Relaxed structures from a DFT study of the etch step (*N)2(*NH)Si(CH3) + HF(g) + H2O(g) → (*N)2(*NH)SiF + CH4(g) + H2O(g) (HF replacing CH3, with H2O as the proton's relay) on β-Si3N4(0001) with 6.0 NH2 and 6.0 NH per nm²

They can include metastable forms, forms that only their symmetry keeps from distorting, and reference structures, such as a clean host or a free molecule. Many lattices were held, and may come from another functional. Learned potentials proposed many of the starting structures, and made any amorphous part.

A slab (1 C, 1 F, 49 H, 68 N, 1 O and 45 Si atoms), relaxed in r2SCAN+rVV10 with the first 60 atoms held:
165
Lattice="13.1581 0 0 -6.5791 11.3953 0 0 0 25" pbc="T T F"
H 10.907 0.976 6
H 6.859 1.361 6
H 1.971 1.461 6
H 4.328 4.775 6
H 0.28 5.159 6
H 8.55 5.26 6
H -2.251 8.573 6
H 6.859 8.958 6
H 1.971 9.058 6
H 4.546 1.866 6.36
H -0.657 2.727 6.36
H 9.269 3.005 6.359
H -2.033 5.664 6.36
H 5.922 6.525 6.36
H 2.689 6.803 6.359
H 4.546 9.463 6.36
H -0.657 10.323 6.36
H -3.89 10.602 6.359
N 8.772 0 7.197
Si 10.487 0.212 7.197
Si 7.731 1.379 7.197
Si 1.52 2.207 7.197
N -0.203 2.392 7.197
N 4.609 2.426 7.197
N 8.752 2.779 7.197
N 2.193 3.798 7.197
Si 3.908 4.011 7.197
Si 1.152 5.177 7.197
Si 8.099 6.006 7.197
N -1.97 6.225 7.197
N 6.376 6.191 7.197
N 2.173 6.577 7.197
N -4.386 7.597 7.197
Si -2.672 7.809 7.197
Si 7.731 8.975 7.197
Si 1.52 9.804 7.197
N -0.203 9.989 7.197
N 4.609 10.023 7.197
N -4.406 10.375 7.197
N 4.386 0 8.649
N 10.985 1.02 8.649
N 1.97 1.372 8.649
N 6.783 1.406 8.649
Si 5.059 1.591 8.649
Si -1.152 2.42 8.649
Si 9.251 3.586 8.649
N -2.193 3.799 8.649
N 4.406 4.818 8.649
N 0.203 5.205 8.649
N 8.549 5.171 8.649
Si -1.52 5.389 8.649
Si 5.427 6.218 8.649
Si 2.672 7.384 8.649
N 4.386 7.597 8.649
N -2.173 8.617 8.649
N 1.97 8.969 8.649
N 6.782 9.003 8.649
Si 5.059 9.188 8.649
Si -1.152 10.017 8.649
Si -3.908 11.183 8.649
Si 10.496 0.199 10.103
Si 7.741 1.387 10.097
Si 1.506 2.208 10.106
N -0.219 2.388 10.095
N 4.615 2.413 10.095
N 8.757 2.793 10.094
N 2.192 3.798 10.127
Si 3.911 4.002 10.101
Si 1.159 5.188 10.101
Si 8.084 6.006 10.102
N -1.963 6.213 10.093
N 6.36 6.188 10.095
N 2.182 6.589 10.092
N 8.771 7.596 10.133
Si -2.668 7.796 10.098
Si 7.737 8.987 10.103
Si 1.51 9.803 10.103
N -0.217 9.989 10.093
N 4.62 10.009 10.096
N -4.396 10.388 10.096
N 2.195 11.394 10.127
N 6.794 1.411 11.55
Si -1.162 10.004 11.549
N 10.987 1.002 11.558
N 1.956 1.377 11.561
Si 5.076 1.587 11.55
Si -1.165 2.407 11.557
Si 9.246 3.604 11.553
N 10.963 3.799 11.641
N 4.41 4.801 11.555
N 0.215 5.219 11.552
N 8.53 5.177 11.558
Si -1.503 5.383 11.552
Si 5.417 6.205 11.557
Si 2.67 7.395 11.554
N 4.388 7.595 11.647
N -2.173 8.603 11.551
N 1.961 8.97 11.552
N 6.796 9.014 11.558
Si 5.074 9.183 11.559
Si -3.912 11.201 11.555
N 4.389 0.001 11.66
N -0.17 2.429 12.939
N 4.58 2.467 12.929
N 8.756 2.726 12.935
N -2.02 6.25 12.931
N 6.422 6.219 12.94
N 2.175 6.517 12.933
N -0.148 9.992 12.922
N 4.557 10.047 12.94
N -4.406 10.317 12.926
Si 10.473 0.225 13.022
Si 7.733 1.36 12.999
Si 1.524 2.193 13.041
Si 3.89 4.031 13.019
Si 1.146 5.153 13.014
Si 8.116 6.008 13.022
Si -2.688 7.819 13.002
Si 7.719 8.963 13.024
Si 1.549 9.791 13.024
N 2.194 3.791 13.162
N -4.386 7.602 13.189
N 2.185 11.391 13.17
H 9.523 2.657 13.608
H -0.504 3.118 13.615
H -2.446 5.617 13.612
H 2.929 6.476 13.621
H 6.084 6.902 13.62
H 4.138 9.42 13.63
H 4.359 1.854 13.704
H -3.766 10.416 13.706
H -0.519 10.582 13.657
N 10.889 1.133 14.429
N 6.746 1.382 14.45
N 4.333 4.914 14.43
N 0.145 5.075 14.418
N 8.688 5.179 14.424
N 6.723 8.894 14.43
N 2.091 8.976 14.438
H 8.415 4.213 14.541
H 1.814 8.008 14.53
N -2.157 8.649 14.458
H 11.863 1.361 14.57
H 6.307 2.284 14.606
H 5.305 5.153 14.572
H -0.53 5.813 14.562
H -1.145 8.59 14.556
H 6.042 9.63 14.556
C 1.847 1.33 14.665
H 1.21 0.45 14.772
H 2.871 1.023 14.896
H 5.415 0.328 15.098
H -1.962 10.339 15.186
H 10.46 0.795 15.282
H 7.319 1.142 15.257
H 3.877 4.635 15.288
H 0.629 4.841 15.275
H 8.599 5.696 15.289
H -2.581 8.2 15.267
H 7.218 8.702 15.291
H 1.881 9.488 15.291
H 1.557 2.059 15.435
O -1.646 11.113 15.717
H -0.35 10.704 16.386
F 0.574 10.545 16.677

A slab (1 F, 43 H, 68 N and 45 Si atoms), relaxed in r2SCAN+rVV10 with the first 60 atoms held:
157
Lattice="13.1581 0 0 -6.5791 11.3953 0 0 0 25" pbc="T T F"
H 10.907 0.976 6
H 6.859 1.361 6
H 1.971 1.461 6
H 4.328 4.775 6
H 0.28 5.159 6
H 8.55 5.26 6
H -2.251 8.573 6
H 6.859 8.958 6
H 1.971 9.058 6
H 4.546 1.866 6.36
H -0.657 2.727 6.36
H 9.269 3.005 6.359
H -2.033 5.664 6.36
H 5.922 6.525 6.36
H 2.689 6.803 6.359
H 4.546 9.463 6.36
H -0.657 10.323 6.36
H -3.89 10.602 6.359
N 8.772 0 7.197
Si 10.487 0.212 7.197
Si 7.731 1.379 7.197
Si 1.52 2.207 7.197
N -0.203 2.392 7.197
N 4.609 2.426 7.197
N 8.752 2.779 7.197
N 2.193 3.798 7.197
Si 3.908 4.011 7.197
Si 1.152 5.177 7.197
Si 8.099 6.006 7.197
N -1.97 6.225 7.197
N 6.376 6.191 7.197
N 2.173 6.577 7.197
N -4.386 7.597 7.197
Si -2.672 7.809 7.197
Si 7.731 8.975 7.197
Si 1.52 9.804 7.197
N -0.203 9.989 7.197
N 4.609 10.023 7.197
N -4.406 10.375 7.197
N 4.386 0 8.649
N 10.985 1.02 8.649
N 1.97 1.372 8.649
N 6.783 1.406 8.649
Si 5.059 1.591 8.649
Si -1.152 2.42 8.649
Si 9.251 3.586 8.649
N -2.193 3.799 8.649
N 4.406 4.818 8.649
N 0.203 5.205 8.649
N 8.549 5.171 8.649
Si -1.52 5.389 8.649
Si 5.427 6.218 8.649
Si 2.672 7.384 8.649
N 4.386 7.597 8.649
N -2.173 8.617 8.649
N 1.97 8.969 8.649
N 6.782 9.003 8.649
Si 5.059 9.188 8.649
Si -1.152 10.017 8.649
Si -3.908 11.183 8.649
N 8.773 0.001 10.131
Si 10.494 0.2 10.102
Si 7.74 1.392 10.101
Si 1.509 2.217 10.088
N -0.217 2.39 10.098
N 4.618 2.416 10.095
N 8.763 2.793 10.097
N 2.193 3.804 10.124
Si 3.914 4.002 10.101
Si 1.158 5.194 10.101
Si 8.086 6.006 10.101
N -1.96 6.213 10.093
N 6.36 6.185 10.094
N 2.18 6.594 10.095
N -4.385 7.595 10.119
Si -2.666 7.799 10.104
Si 7.736 8.979 10.099
Si 1.504 9.806 10.101
N -0.221 9.99 10.096
N 4.617 10.01 10.094
N -4.401 10.387 10.101
N 1.979 1.396 11.537
N 6.789 8.988 11.545
N 4.386 0.005 11.649
N 10.992 1.001 11.558
N 6.796 1.42 11.555
Si 5.078 1.588 11.552
Si -1.162 2.405 11.561
Si 9.248 3.607 11.559
N 4.407 4.803 11.557
N 0.217 5.215 11.554
N 8.536 5.179 11.553
Si -1.504 5.39 11.556
Si 5.419 6.207 11.557
Si 2.667 7.404 11.556
N 4.385 7.595 11.648
N -2.182 8.608 11.556
N 1.953 8.977 11.555
Si 5.076 9.181 11.553
Si -1.169 10.002 11.558
Si -3.912 11.2 11.555
N -2.187 3.797 11.656
N 4.559 2.461 12.931
N 8.747 2.734 12.94
N 6.424 6.205 12.94
N -2.004 6.266 12.929
N 2.167 6.534 12.939
N -0.156 10.021 12.934
N 4.568 10.049 12.934
N -4.467 10.358 12.93
Si 10.479 0.224 13.022
Si 7.728 1.366 13.017
Si 1.541 2.248 12.957
N -0.147 2.402 12.952
Si 3.899 4.036 13.022
Si 1.136 5.177 13.022
Si 8.124 6.016 13.018
Si -2.686 7.829 13.037
Si 7.71 8.965 13.016
Si 1.538 9.808 13.018
N 8.773 0.002 13.182
N 2.192 3.812 13.173
N -4.393 7.613 13.151
H 9.497 2.701 13.631
H -0.479 3.098 13.624
H -2.385 5.639 13.637
H 2.917 6.5 13.63
H 6.083 6.881 13.625
H 4.169 9.415 13.626
H -0.502 10.686 13.626
H 4.307 1.835 13.688
H -4.205 10.795 13.803
F 2.029 1.409 14.253
N 10.914 1.125 14.43
N 6.726 1.309 14.431
N 4.332 4.921 14.435
N 0.142 5.086 14.427
N 8.7 5.207 14.424
N 6.731 8.894 14.433
N 2.094 8.979 14.428
N -2.171 8.516 14.525
H -1.205 8.821 14.543
H 11.895 1.312 14.588
H 6.154 2.121 14.619
H 8.382 4.27 14.625
H 5.308 5.14 14.582
H -0.516 5.833 14.605
H 1.764 8.036 14.581
H 6.085 9.653 14.603
H -2.753 9.232 14.937
H 10.457 0.82 15.279
H 7.221 1.024 15.268
H 3.875 4.624 15.287
H 0.622 4.803 15.271
H 8.786 5.775 15.255
H 7.224 8.626 15.275
H 2.053 9.525 15.279
